Relaxed crystal structures

K2AgVS4 (Fddd), relaxed in r2SCAN+rVV10:
{"group": "Fddd", "origin": 1, "cell": {"a": 5.762, "b": 12.812, "c": 21.949}, "sites": [["V", "8a", 0, 0, 0], ["Ag", "8b", 0, 0, 0.5], ["K", "16g", 0, 0, 0.1821], ["S", "32h", 0.2038, 0.1017, -0.0583]]}

KAg2BS3 (Imm2), relaxed in r2SCAN+rVV10:
{"group": "Imm2", "cell": {"a": 4.516, "b": 9.95, "c": 6.453}, "sites": [["K", "2a", 0, 0, 0], ["Ag", "4d", 0, 0.2696, 0.3513], ["B", "2b", 0, 0.5, 0.8982], ["S", "2b", 0, 0.5, 0.1761], ["S", "4d", 0, 0.3373, 0.7606]]}

K2AgBS3 (C2/c), relaxed in r2SCAN+rVV10:
{"group": "C2/c", "cell": {"a": 15.555, "b": 6.911, "c": 9.504, "beta": 134.91}, "sites": [["K", "8f", 0.1073, 0.7089, 0.1837], ["Ag", "4d", 0.25, 0.25, 0.5], ["B", "4e", 0, 0.1139, 0.25], ["S", "4e", 0, 0.3786, 0.25], ["S", "8f", 0.1316, 0.9818, 0.4715]]}

K2AgBS3 (P-1), relaxed in r2SCAN+rVV10:
{"group": "P-1", "cell": {"a": 6.336, "b": 8.311, "c": 9.027, "alpha": 58.27, "beta": 106.08, "gamma": 76.54}, "sites": [["K", "2i", 0.4929, 0.5364, 0.2299], ["K", "2i", 0.8695, 0.786, 0.6702], ["Ag", "2i", 0.0054, 0.1006, 0.8088], ["B", "2i", 0.5747, 0.9204, 0.8406], ["S", "2i", 0.565, 0.1686, 0.6526], ["S", "2i", 0.3087, 0.8716, 0.7785], ["S", "2i", 0.8581, 0.7081, 0.0775]]}

KAg2BS3 (P-1), relaxed in r2SCAN+rVV10:
{"group": "P-1", "cell": {"a": 6.194, "b": 8.039, "c": 9.837, "alpha": 41.68, "beta": 106.09, "gamma": 87.7}, "sites": [["Ag", "2i", 0.553, 0.7365, 0.3397], ["K", "2i", 0.8181, 0.7749, 0.7052], ["Ag", "2i", -0.0264, 0.2356, 0.683], ["B", "2i", 0.5915, 0.6887, 1.0697], ["S", "2i", 0.607, 0.4054, 0.357], ["S", "2i", 0.3204, 0.8671, 0.8119], ["S", "2i", 0.8553, 0.7809, 0.0438]]}

KAg2BS3 (P-1), relaxed in r2SCAN+rVV10:
{"group": "P-1", "cell": {"a": 6.441, "b": 8.061, "c": 8.927, "alpha": 58.54, "beta": 106.32, "gamma": 70.2}, "sites": [["K", "2i", 0.5169, 0.5103, 0.2569], ["Ag", "2i", 0.8171, 0.8401, 0.6141], ["Ag", "2i", 0.0283, 0.1088, 0.8152], ["B", "2i", 0.6463, 0.8453, 0.8863], ["S", "2i", 0.6396, 0.0998, 0.6934], ["S", "2i", 0.3442, 0.8627, 0.7798], ["S", "2i", 0.9263, 0.6072, 0.1676]]}

KAg2BS3 (P2/c), relaxed in r2SCAN+rVV10:
{"group": "P2/c", "cell": {"a": 6.47, "b": 6.337, "c": 7.851, "beta": 115.18}, "sites": [["K", "2e", 0, 0.1063, 0.25], ["Ag", "4g", 0.2907, 0.3812, 0.9808], ["B", "2f", 0.5, 0.8393, 0.25], ["S", "2f", 0.5, 0.1245, 0.25], ["S", "4g", 0.2271, 0.3071, 0.6512]]}

KAg2BS3 (P2/c), relaxed in r2SCAN:
{"group": "P2/c", "cell": {"a": 6.575, "b": 6.383, "c": 7.891, "beta": 115.31}, "sites": [["K", "2e", 0, 0.106, 0.25], ["Ag", "4g", 0.2929, 0.3829, 0.984], ["B", "2f", 0.5, 0.8384, 0.25], ["S", "2f", 0.5, 0.1216, 0.25], ["S", "4g", 0.231, 0.3072, 0.6553]]}

KAg2BS3 (C2/c), relaxed in r2SCAN+rVV10:
{"group": "C2/c", "cell": {"a": 11.32, "b": 6.33, "c": 8.296, "beta": 103.04}, "sites": [["K", "4d", 0.25, 0.25, 0.5], ["Ag", "8f", 0.1252, 0.3154, 0.1013], ["B", "4e", 0, 0.8057, 0.25], ["S", "4e", 0, 0.0928, 0.25], ["S", "8f", 0.1422, 0.3453, 0.8011]]}

KAg2BS3 (Pmmn), relaxed in r2SCAN+rVV10:
{"group": "Pmmn", "origin": 2, "cell": {"a": 4.217, "b": 10.164, "c": 6.886}, "sites": [["K", "2a", 0.25, 0.25, 0.0776], ["Ag", "4e", 0.25, 0.5048, 0.6589], ["B", "2b", 0.25, 0.75, 0.3281], ["S", "2b", 0.25, 0.75, 0.5899], ["S", "4e", 0.25, 0.5944, 0.1935]]}

KAg2BS3 (Cmc21), relaxed in r2SCAN+rVV10:
{"group": "Cmc2_1", "cell": {"a": 9.764, "b": 7.854, "c": 7.359}, "sites": [["K", "4a", 0, 0.1878, 0], ["Ag", "8b", 0.2364, 0.4428, 0.2045], ["B", "4a", 0, 0.2573, 0.4921], ["S", "4a", 0, 0.4271, 0.6567], ["S", "8b", 0.1657, 0.1754, 0.4113]]}
